Relaxed structures from a DFT study of Pd on Al's site at the 1/2⟨110⟩ edge dislocation in Al (Fm-3m)

They can include metastable forms and reference structures, such as a clean host or a free molecule. Learned potentials proposed many of the starting structures, and made any amorphous part.

The defect in the dipole's cell (Al743Pd), relaxed in PBEsol with the first 504 atoms held:
744
Lattice="44.2214 0 0 0.0733 27.8419 2.4589 0 0 9.8355" pbc="T T T"
Al 5.705 1.381 0.748
Al 17.616 1.38 0.744
Al 8.663 1.494 0.717
Al 11.652 1.538 0.703
Al 14.649 1.497 0.713
Al 38.201 0.826 0.834
Al 41.128 0.952 0.814
Al 23.516 1.069 0.798
Al 44.054 1.094 0.795
Al 2.763 1.239 0.775
Al 20.571 1.227 0.774
Al 29.549 7.71 0.784
Al 32.38 7.662 0.786
Al 35.214 7.672 0.785
Al 38.047 7.735 0.78
Al 26.724 7.805 0.781
Al 40.875 7.838 0.775
Al 23.913 7.932 0.781
Al 43.688 7.966 0.775
Al 2.254 8.104 0.787
Al 21.132 8.079 0.795
Al 18.395 8.247 0.841
Al 4.997 8.258 0.827
Al 7.69 8.405 0.917
Al 15.707 8.394 0.939
Al 10.361 8.413 1.019
Al 13.035 8.398 1.031
Al 7.086 3.719 1.524
Al 16.238 3.718 1.517
Al 10.112 3.793 1.476
Al 13.195 3.79 1.47
Al 33.798 3.027 1.644
Al 27.994 3.139 1.628
Al 30.898 3.052 1.641
Al 36.697 3.073 1.636
Al 39.597 3.172 1.621
Al 25.085 3.265 1.61
Al 42.499 3.298 1.605
Al 1.188 3.435 1.587
Al 22.164 3.411 1.589
Al 4.118 3.578 1.564
Al 19.221 3.568 1.561
Al 36.602 10.023 1.591
Al 39.405 10.11 1.591
Al 42.198 10.234 1.595
Al 0.751 10.38 1.605
Al 22.637 10.352 1.61
Al 3.505 10.539 1.625
Al 19.889 10.521 1.634
Al 41.995 17.297 1.618
Al 0.529 17.454 1.637
Al 3.306 17.599 1.646
Al 6.101 17.719 1.649
Al 17.312 17.719 1.646
Al 8.904 17.8 1.65
Al 11.71 17.828 1.65
Al 14.514 17.8 1.649
Al 6.241 10.697 1.658
Al 17.155 10.689 1.668
Al 8.977 10.79 1.696
Al 11.7 10.8 1.716
Al 14.421 10.78 1.704
Al 11.655 6.036 2.095
Al 8.524 6.027 2.199
Al 14.783 6.018 2.173
Al 5.454 5.922 2.335
Al 17.883 5.912 2.322
Al 32.364 5.342 2.441
Al 29.497 5.393 2.436
Al 35.23 5.352 2.439
Al 38.097 5.42 2.431
Al 26.625 5.492 2.425
Al 40.967 5.527 2.42
Al 23.745 5.62 2.411
Al 43.842 5.652 2.407
Al 2.512 5.784 2.388
Al 20.845 5.761 2.386
Al 40.745 12.508 2.413
Al 43.51 12.657 2.426
Al 2.047 12.819 2.445
Al 1.468 26.739 2.443
Al 4.394 26.88 2.424
Al 19.069 26.879 2.423
Al 7.321 27.003 2.404
Al 16.133 27.007 2.401
Al 4.802 12.976 2.467
Al 18.598 12.964 2.473
Al 7.563 13.094 2.491
Al 10.326 13.146 2.512
Al 13.083 13.143 2.515
Al 15.841 13.085 2.497
Al 43.249 19.729 2.456
Al 1.818 19.867 2.466
Al 4.633 19.992 2.464
Al 7.463 20.091 2.46
Al 10.297 20.148 2.455
Al 13.13 20.15 2.454
Al 15.961 20.096 2.456
Al 39.82 26.451 2.488
Al 42.76 26.595 2.463
Al 22.045 1.147 3.245
Al 1.297 1.166 3.244
Al 4.233 1.311 3.221
Al 19.095 1.305 3.219
Al 7.181 1.444 3.191
Al 16.135 1.446 3.186
Al 10.153 1.526 3.166
Al 13.155 1.528 3.164
Al 30.964 7.679 3.245
Al 33.797 7.66 3.245
Al 36.631 7.697 3.241
Al 28.135 7.753 3.241
Al 39.463 7.782 3.236
Al 25.316 7.866 3.239
Al 42.284 7.9 3.233
Al 0.865 8.034 3.237
Al 22.517 8.003 3.244
Al 42.077 14.936 3.246
Al 36.736 0.776 3.302
Al 39.665 0.886 3.283
Al 42.591 1.023 3.263
Al 3.632 8.179 3.261
Al 19.757 8.16 3.271
Al 6.349 8.34 3.325
Al 17.047 8.333 3.343
Al 0.611 15.098 3.266
Al 3.373 15.255 3.282
Al 6.145 15.385 3.292
Al 17.263 15.379 3.293
Al 8.927 15.467 3.3
Al 11.709 15.494 3.305
Al 14.488 15.464 3.302
Al 41.551 21.98 3.324
Al 0.233 22.114 3.297
Al 3.112 22.243 3.283
Al 5.983 22.359 3.272
Al 8.851 22.444 3.263
Al 14.583 22.448 3.261
Al 17.453 22.364 3.269
Al 11.717 22.477 3.258
Al 9.027 8.428 3.433
Al 11.697 8.394 3.499
Al 14.37 8.41 3.452
Al 11.652 3.796 3.923
Al 2.65 3.506 4.036
Al 20.697 3.488 4.035
Al 17.735 3.647 4
Al 5.596 3.651 4.005
Al 8.59 3.769 3.958
Al 14.726 3.768 3.95
Al 38.005 10.061 4.05
Al 32.348 3.03 4.102
Al 35.247 3.042 4.1
Al 29.447 3.089 4.094
Al 38.147 3.118 4.088
Al 26.541 3.199 4.078
Al 41.047 3.233 4.072
Al 23.627 3.337 4.059
Al 43.952 3.366 4.055
Al 40.803 10.168 4.051
Al 43.587 10.305 4.057
Al 21.261 10.434 4.079
Al 2.13 10.458 4.072
Al 4.874 10.62 4.099
Al 18.521 10.609 4.109
Al 15.787 10.747 4.146
Al 7.609 10.757 4.136
Al 43.371 17.377 4.088
Al 1.915 17.529 4.102
Al 4.702 17.663 4.107
Al 7.502 17.765 4.108
Al 10.307 17.821 4.109
Al 13.113 17.821 4.108
Al 15.914 17.766 4.107
Al 42.873 24.327 4.119
Al 1.567 24.467 4.101
Al 4.472 24.598 4.084
Al 18.979 24.6 4.082
Al 7.372 24.71 4.068
Al 16.072 24.715 4.065
Al 10.271 24.779 4.057
Al 13.17 24.782 4.056
Al 10.341 10.801 4.169
Al 13.059 10.794 4.173
Al 10.096 6.039 4.586
Al 13.213 6.032 4.57
Al 6.968 5.985 4.738
Al 16.353 5.978 4.715
Al 19.376 5.836 4.822
Al 3.973 5.853 4.828
Al 11.724 27.094 4.846
Al 33.797 5.339 4.899
Al 28.062 5.438 4.89
Al 30.931 5.361 4.898
Al 36.663 5.38 4.894
Al 39.532 5.47 4.885
Al 25.187 5.554 4.878
Al 42.403 5.588 4.873
Al 1.063 5.718 4.858
Al 22.299 5.689 4.859
Al 39.358 12.445 4.867
Al 42.129 12.58 4.878
Al 0.669 12.738 4.894
Al 3.424 12.899 4.914
Al 19.973 12.884 4.919
Al 6.181 13.042 4.938
Al 17.221 13.032 4.944
Al 41.868 19.656 4.902
Al 0.419 19.799 4.922
Al 3.223 19.931 4.925
Al 6.047 20.046 4.921
Al 17.374 20.05 4.917
Al 8.88 20.126 4.916
Al 14.546 20.129 4.914
Al 11.713 20.156 4.913
Al 41.292 26.522 4.933
Al 44.226 26.667 4.911
Al 2.931 26.811 4.892
Al 20.538 26.804 4.893
Al 5.857 26.946 4.872
Al 17.601 26.947 4.871
Al 8.787 27.05 4.854
Al 14.664 27.054 4.852
Al 8.945 13.128 4.961
Al 14.462 13.121 4.967
Al 11.705 13.151 4.976
Al 8.663 1.494 5.635
Al 11.652 1.538 5.621
Al 14.649 1.497 5.631
Al 41.128 0.952 5.732
Al 23.516 1.069 5.716
Al 44.054 1.094 5.713
Al 2.763 1.239 5.692
Al 20.571 1.227 5.692
Al 5.705 1.381 5.666
Al 17.616 1.38 5.662
Al 29.549 7.71 5.702
Al 32.38 7.662 5.704
Al 35.214 7.672 5.702
Al 38.047 7.735 5.698
Al 26.724 7.805 5.698
Al 40.875 7.838 5.693
Al 23.913 7.932 5.698
Al 43.688 7.966 5.693
Al 2.254 8.104 5.704
Al 21.132 8.079 5.712
Al 4.997 8.258 5.745
Al 40.7 14.858 5.694
Al 43.454 15.017 5.716
Al 1.99 15.178 5.734
Al 4.758 15.325 5.746
Al 18.647 15.317 5.747
Al 1.674 22.179 5.749
Al 4.548 22.304 5.736
Al 7.418 22.407 5.726
Al 16.018 22.412 5.723
Al 10.284 22.468 5.719
Al 13.15 22.47 5.718
Al 38.201 0.826 5.752
Al 18.395 8.247 5.759
Al 7.69 8.405 5.835
Al 7.536 15.433 5.756
Al 15.876 15.428 5.757
Al 10.318 15.488 5.762
Al 13.099 15.486 5.763
Al 43.008 22.048 5.767
Al 10.361 8.413 5.937
Al 13.035 8.397 5.948
Al 15.707 8.394 5.856
Al 7.086 3.719 6.442
Al 16.238 3.718 6.435
Al 10.112 3.792 6.393
Al 13.195 3.789 6.388
Al 27.994 3.139 6.546
Al 39.597 3.172 6.539
Al 25.085 3.265 6.528
Al 42.499 3.298 6.522
Al 1.188 3.435 6.505
Al 22.164 3.411 6.507
Al 4.118 3.578 6.481
Al 19.221 3.568 6.479
Al 36.602 10.023 6.508
Al 39.405 10.11 6.509
Al 42.198 10.234 6.512
Al 0.751 10.38 6.522
Al 22.637 10.352 6.528
Al 3.505 10.539 6.543
Al 41.995 17.297 6.536
Al 5.922 24.658 6.534
Al 17.525 24.662 6.532
Al 8.822 24.752 6.52
Al 11.72 24.79 6.514
Al 14.621 24.756 6.518
Al 33.798 3.027 6.561
Al 30.898 3.052 6.558
Al 36.697 3.073 6.554
Al 19.889 10.521 6.552
Al 6.241 10.697 6.576
Al 17.155 10.689 6.586
Al 8.977 10.79 6.614
Al 11.7 10.8 6.634
Al 14.421 10.78 6.622
Al 0.529 17.454 6.555
Al 3.306 17.599 6.564
Al 6.101 17.719 6.567
Al 17.312 17.719 6.564
Al 8.904 17.8 6.567
Al 11.71 17.828 6.567
Al 14.514 17.8 6.566
Al 41.407 24.255 6.591
Al 0.112 24.398 6.568
Al 3.02 24.534 6.551
Al 11.655 6.036 7.013
Al 8.525 6.027 7.116
Al 14.782 6.018 7.09
Al 17.883 5.912 7.24
Al 38.097 5.42 7.349
Al 26.625 5.492 7.343
Al 40.967 5.527 7.338
Al 23.745 5.62 7.328
Al 43.842 5.652 7.325
Al 2.512 5.784 7.306
Al 20.845 5.761 7.304
Al 5.454 5.922 7.253
Al 40.745 12.508 7.331
Al 43.51 12.657 7.344
Al 4.394 26.88 7.342
Al 19.069 26.879 7.341
Al 7.321 27.003 7.321
Al 16.133 27.007 7.319
Al 10.255 27.081 7.307
Al 13.195 27.084 7.307
Al 32.364 5.342 7.358
Al 29.497 5.393 7.354
Al 35.23 5.352 7.356
Al 2.047 12.819 7.362
Al 4.802 12.976 7.385
Al 18.598 12.964 7.391
Al 7.563 13.094 7.408
Al 10.326 13.146 7.43
Al 13.083 13.143 7.433
Al 15.841 13.085 7.415
Al 43.249 19.729 7.374
Al 1.818 19.867 7.383
Al 4.633 19.992 7.382
Al 7.463 20.091 7.377
Al 10.297 20.148 7.373
Al 13.13 20.15 7.372
Al 15.961 20.096 7.374
Al 39.82 26.451 7.406
Al 42.76 26.595 7.38
Al 1.468 26.739 7.361
Al 4.233 1.311 8.139
Al 19.095 1.305 8.136
Al 7.181 1.444 8.108
Al 16.135 1.446 8.104
Al 10.153 1.526 8.083
Al 13.154 1.528 8.081
Al 36.736 0.776 8.219
Al 39.665 0.886 8.2
Al 42.591 1.023 8.18
Al 22.045 1.147 8.163
Al 1.297 1.166 8.161
Al 30.964 7.68 8.162
Al 33.797 7.66 8.162
Al 36.631 7.697 8.159
Al 28.135 7.753 8.158
Al 39.463 7.782 8.153
Al 25.316 7.866 8.156
Al 42.284 7.9 8.15
Al 0.865 8.034 8.155
Al 22.518 8.003 8.161
Al 3.632 8.179 8.178
Al 19.757 8.159 8.188
Al 6.349 8.34 8.242
Al 42.077 14.936 8.164
Al 0.611 15.098 8.184
Al 3.373 15.255 8.199
Al 6.145 15.385 8.21
Al 17.263 15.379 8.211
Al 8.927 15.467 8.218
Al 11.709 15.494 8.223
Al 14.488 15.464 8.22
Al 41.551 21.98 8.242
Al 0.233 22.114 8.215
Al 3.112 22.243 8.201
Al 5.983 22.359 8.19
Al 8.851 22.444 8.18
Al 14.583 22.448 8.178
Al 17.453 22.364 8.187
Al 11.717 22.477 8.176
Al 17.047 8.334 8.26
Al 9.026 8.428 8.35
Al 11.697 8.394 8.416
Al 14.37 8.41 8.369
Al 11.652 3.796 8.841
Al 17.735 3.647 8.917
Al 5.597 3.651 8.922
Al 8.59 3.769 8.875
Al 14.726 3.768 8.867
Al 32.348 3.03 9.02
Al 35.247 3.042 9.017
Al 29.447 3.089 9.011
Al 38.147 3.118 9.005
Al 26.541 3.199 8.996
Al 41.047 3.233 8.989
Al 23.627 3.337 8.976
Al 43.952 3.366 8.972
Al 2.649 3.506 8.953
Al 20.697 3.488 8.953
Al 38.005 10.061 8.967
Al 40.803 10.168 8.969
Al 43.587 10.305 8.975
Al 21.261 10.434 8.996
Al 2.13 10.458 8.99
Al 4.874 10.62 9.017
Al 18.522 10.609 9.026
Al 43.371 17.377 9.005
Al 1.915 17.529 9.019
Al 4.702 17.663 9.024
Al 7.502 17.765 9.025
Al 10.307 17.821 9.026
Al 13.113 17.821 9.025
Al 15.914 17.766 9.024
Al 42.874 24.327 9.037
Al 1.567 24.467 9.018
Al 4.472 24.598 9.001
Al 18.979 24.6 8.999
Al 7.372 24.71 8.985
Al 16.072 24.715 8.983
Al 10.271 24.779 8.975
Al 13.17 24.782 8.974
Al 15.787 10.747 9.063
Al 7.609 10.757 9.053
Al 10.341 10.801 9.086
Al 13.059 10.794 9.09
Al 10.095 6.039 9.503
Al 13.213 6.032 9.488
Al 16.352 5.978 9.631
Al 19.376 5.836 9.739
Al 3.973 5.853 9.745
Al 6.968 5.985 9.654
Al 33.797 5.339 9.816
Al 28.062 5.438 9.807
Al 30.931 5.361 9.815
Al 36.663 5.38 9.811
Al 39.532 5.47 9.802
Al 25.187 5.554 9.795
Al 42.403 5.588 9.79
Al 1.063 5.718 9.775
Al 22.299 5.689 9.777
Al 39.358 12.445 9.784
Al 42.129 12.58 9.795
Al 0.669 12.738 9.811
Al 3.424 12.899 9.832
Al 19.973 12.884 9.837
Al 41.868 19.656 9.819
Al 0.419 19.799 9.839
Al 3.223 19.932 9.842
Al 6.047 20.046 9.838
Al 17.374 20.05 9.834
Al 8.88 20.126 9.833
Al 14.546 20.129 9.831
Al 11.713 20.156 9.83
Al 44.226 26.667 9.828
Al 2.931 26.811 9.81
Al 20.538 26.804 9.81
Al 5.857 26.946 9.79
Al 17.601 26.948 9.788
Al 8.787 27.05 9.771
Al 11.724 27.094 9.764
Al 14.664 27.054 9.77
Al 6.181 13.042 9.855
Al 17.221 13.032 9.861
Al 8.945 13.128 9.878
Al 14.462 13.122 9.884
Al 11.705 13.151 9.893
Al 41.292 26.522 9.85
Al 40.7 14.858 10.611
Al 43.454 15.017 10.633
Al 7.418 22.407 10.643
Al 16.018 22.412 10.64
Al 10.284 22.468 10.636
Al 13.15 22.47 10.635
Al 1.99 15.178 10.651
Al 4.758 15.325 10.664
Al 18.647 15.317 10.664
Al 7.536 15.433 10.673
Al 15.876 15.428 10.674
Al 10.318 15.488 10.68
Al 13.099 15.486 10.681
Al 43.008 22.048 10.684
Al 1.674 22.179 10.666
Al 4.548 22.304 10.654
Al 17.525 24.662 11.449
Al 8.822 24.751 11.437
Al 11.72 24.79 11.431
Al 14.621 24.756 11.435
Al 41.407 24.255 11.508
Al 0.112 24.398 11.485
Al 3.02 24.534 11.468
Al 5.922 24.658 11.452
Al 10.255 27.081 12.225
Al 13.195 27.084 12.224
Al 32.325 0.72 0.849
Al 35.265 0.737 0.848
Al 29.393 0.794 0.837
Al 26.459 0.915 0.816
Al 31.075 17.046 1.55
Al 33.78 17.028 1.539
Al 30.991 10.007 1.592
Al 33.796 9.989 1.591
Al 28.195 10.083 1.594
Al 25.407 10.205 1.598
Al 36.516 17.035 1.551
Al 28.354 17.134 1.581
Al 39.255 17.138 1.588
Al 25.631 17.295 1.618
Al 22.873 17.449 1.63
Al 20.102 17.596 1.642
Al 35.112 19.399 2.232
Al 32.407 19.452 2.215
Pd 29.79 19.294 2.327
Al 37.793 19.425 2.341
Al 32.403 12.326 2.399
Al 35.187 12.332 2.397
Al 29.628 12.388 2.404
Al 37.969 12.395 2.403
Al 26.858 12.486 2.414
Al 24.097 12.633 2.426
Al 21.347 12.801 2.449
Al 27.174 19.575 2.406
Al 40.495 19.579 2.421
Al 24.396 19.725 2.447
Al 22.007 26.728 2.444
Al 21.605 19.865 2.46
Al 18.789 19.994 2.46
Al 30.87 26.289 2.522
Al 33.868 26.265 2.529
Al 36.861 26.331 2.515
Al 27.919 26.406 2.491
Al 24.952 26.572 2.468
Al 31.041 14.703 3.195
Al 33.799 14.663 3.187
Al 36.558 14.697 3.201
Al 28.284 14.788 3.217
Al 39.321 14.79 3.223
Al 25.528 14.912 3.239
Al 30.858 0.748 3.304
Al 33.794 0.717 3.31
Al 27.925 0.85 3.285
Al 24.989 0.991 3.265
Al 22.783 15.085 3.262
Al 20.029 15.246 3.281
Al 26.15 21.96 3.327
Al 23.215 22.109 3.297
Al 20.329 22.244 3.28
Al 29.172 21.717 3.406
Al 38.574 21.845 3.403
Al 35.458 21.776 3.55
Al 32.39 21.804 3.623
Al 35.2 9.999 4.049
Al 32.451 17.009 3.999
Al 35.158 17.016 3.999
Al 29.718 17.072 4.01
Al 37.889 17.075 4.029
Al 29.592 10.039 4.05
Al 32.395 9.99 4.05
Al 26.797 10.139 4.054
Al 24.019 10.276 4.062
Al 26.967 17.173 4.06
Al 40.624 17.217 4.063
Al 24.243 17.366 4.082
Al 21.487 17.526 4.096
Al 18.708 17.662 4.104
Al 27.804 24.127 4.142
Al 39.931 24.183 4.149
Al 24.825 24.306 4.122
Al 21.892 24.46 4.099
Al 30.78 24.003 4.191
Al 33.907 24.029 4.232
Al 36.942 24.056 4.19
Al 31.107 19.431 4.652
Al 33.776 19.418 4.655
Al 36.455 19.391 4.743
Al 28.454 19.423 4.82
Al 39.14 19.497 4.846
Al 31.015 12.342 4.857
Al 33.795 12.323 4.855
Al 28.24 12.424 4.866
Al 36.578 12.356 4.859
Al 25.474 12.556 4.879
Al 22.721 12.717 4.896
Al 25.769 19.635 4.884
Al 22.998 19.797 4.916
Al 20.198 19.932 4.919
Al 26.439 26.482 4.93
Al 23.481 26.647 4.913
Al 29.393 26.347 4.967
Al 32.364 26.266 4.987
Al 35.38 26.299 4.991
Al 38.345 26.387 4.961
Al 32.42 14.667 5.65
Al 26.456 0.919 5.734
Al 29.661 14.715 5.668
Al 35.179 14.671 5.651
Al 37.941 14.734 5.671
Al 26.904 14.835 5.691
Al 24.156 15 5.711
Al 21.407 15.167 5.731
Al 21.769 22.178 5.748
Al 18.891 22.306 5.733
Al 32.326 0.721 5.768
Al 35.266 0.737 5.766
Al 29.392 0.79 5.756
Al 27.658 21.863 5.817
Al 40.076 21.911 5.813
Al 24.678 22.03 5.761
Al 37.021 21.797 5.936
Al 30.74 21.775 5.992
Al 33.91 21.772 6.075
Al 31.081 17.041 6.441
Al 30.991 10.008 6.509
Al 33.797 9.987 6.508
Al 28.194 10.084 6.511
Al 25.406 10.203 6.516
Al 33.801 17.011 6.452
Al 36.522 17.033 6.471
Al 28.348 17.111 6.489
Al 39.258 17.137 6.505
Al 25.615 17.282 6.533
Al 20.434 24.531 6.55
Al 22.868 17.447 6.551
Al 20.099 17.596 6.559
Al 29.286 24.073 6.635
Al 38.442 24.113 6.625
Al 26.305 24.223 6.582
Al 23.353 24.384 6.567
Al 32.336 24 6.673
Al 35.424 24.026 6.682
Al 32.459 19.417 7.112
Al 29.793 19.405 7.221
Al 35.13 19.394 7.155
Al 32.404 12.322 7.316
Al 35.186 12.332 7.316
Al 29.626 12.377 7.322
Al 37.968 12.395 7.322
Al 26.856 12.481 7.332
Al 24.098 12.637 7.345
Al 37.802 19.424 7.258
Al 27.115 19.554 7.341
Al 40.499 19.578 7.339
Al 21.348 12.802 7.367
Al 24.38 19.72 7.369
Al 21.597 19.865 7.378
Al 18.788 19.994 7.378
Al 30.877 26.295 7.444
Al 36.864 26.332 7.438
Al 27.911 26.416 7.408
Al 24.956 26.569 7.377
Al 22.008 26.727 7.361
Al 33.871 26.268 7.451
Al 31.042 14.682 8.116
Al 33.801 14.661 8.102
Al 36.56 14.697 8.119
Al 28.278 14.765 8.141
Al 39.321 14.79 8.141
Al 30.859 0.75 8.223
Al 33.798 0.718 8.228
Al 27.924 0.851 8.204
Al 24.986 0.993 8.184
Al 25.531 14.923 8.16
Al 22.783 15.089 8.181
Al 20.029 15.245 8.198
Al 26.122 21.97 8.231
Al 23.211 22.11 8.212
Al 20.327 22.244 8.199
Al 38.573 21.847 8.319
Al 29.163 21.813 8.376
Al 32.292 21.752 8.527
Al 35.445 21.772 8.488
Al 29.711 17.044 8.914
Al 32.435 17.004 8.916
Al 35.149 17.018 8.92
Al 37.888 17.074 8.947
Al 29.591 10.04 8.969
Al 32.394 9.993 8.968
Al 35.2 9.998 8.967
Al 26.798 10.141 8.972
Al 24.019 10.276 8.98
Al 26.995 17.207 8.985
Al 40.624 17.216 8.982
Al 24.256 17.373 9.007
Al 21.489 17.524 9.014
Al 18.709 17.661 9.022
Al 24.818 24.316 9.032
Al 21.89 24.461 9.018
Al 30.799 24.021 9.124
Al 33.866 23.999 9.15
Al 36.943 24.054 9.11
Al 27.781 24.156 9.062
Al 39.931 24.184 9.065
Al 31.126 19.351 9.625
Al 33.781 19.417 9.586
Al 36.457 19.39 9.662
Al 31.013 12.346 9.777
Al 33.795 12.322 9.774
Al 28.242 12.425 9.787
Al 36.577 12.358 9.778
Al 25.475 12.559 9.796
Al 22.722 12.719 9.814
Al 28.496 19.492 9.794
Al 39.141 19.497 9.764
Al 25.779 19.656 9.821
Al 23.002 19.795 9.833
Al 20.198 19.932 9.839
Al 23.478 26.65 9.829
Al 29.391 26.344 9.89
Al 32.369 26.271 9.911
Al 35.37 26.287 9.903
Al 38.344 26.386 9.88
Al 26.428 26.493 9.855
Al 29.662 14.74 10.59
Al 32.422 14.662 10.566
Al 35.176 14.677 10.569
Al 37.941 14.735 10.59
Al 26.903 14.835 10.606
Al 24.158 15.006 10.629
Al 21.406 15.167 10.649
Al 27.569 21.911 10.719
Al 40.077 21.911 10.728
Al 24.656 22.046 10.681
Al 21.767 22.176 10.665
Al 18.89 22.306 10.651
Al 30.697 21.698 10.926
Al 37.032 21.798 10.853
Al 33.867 21.767 10.986
Al 29.287 24.028 11.549
Al 38.445 24.114 11.545
Al 26.29 24.241 11.515
Al 23.352 24.389 11.486
Al 20.434 24.532 11.468
Al 32.313 23.992 11.6
Al 35.422 24.019 11.586
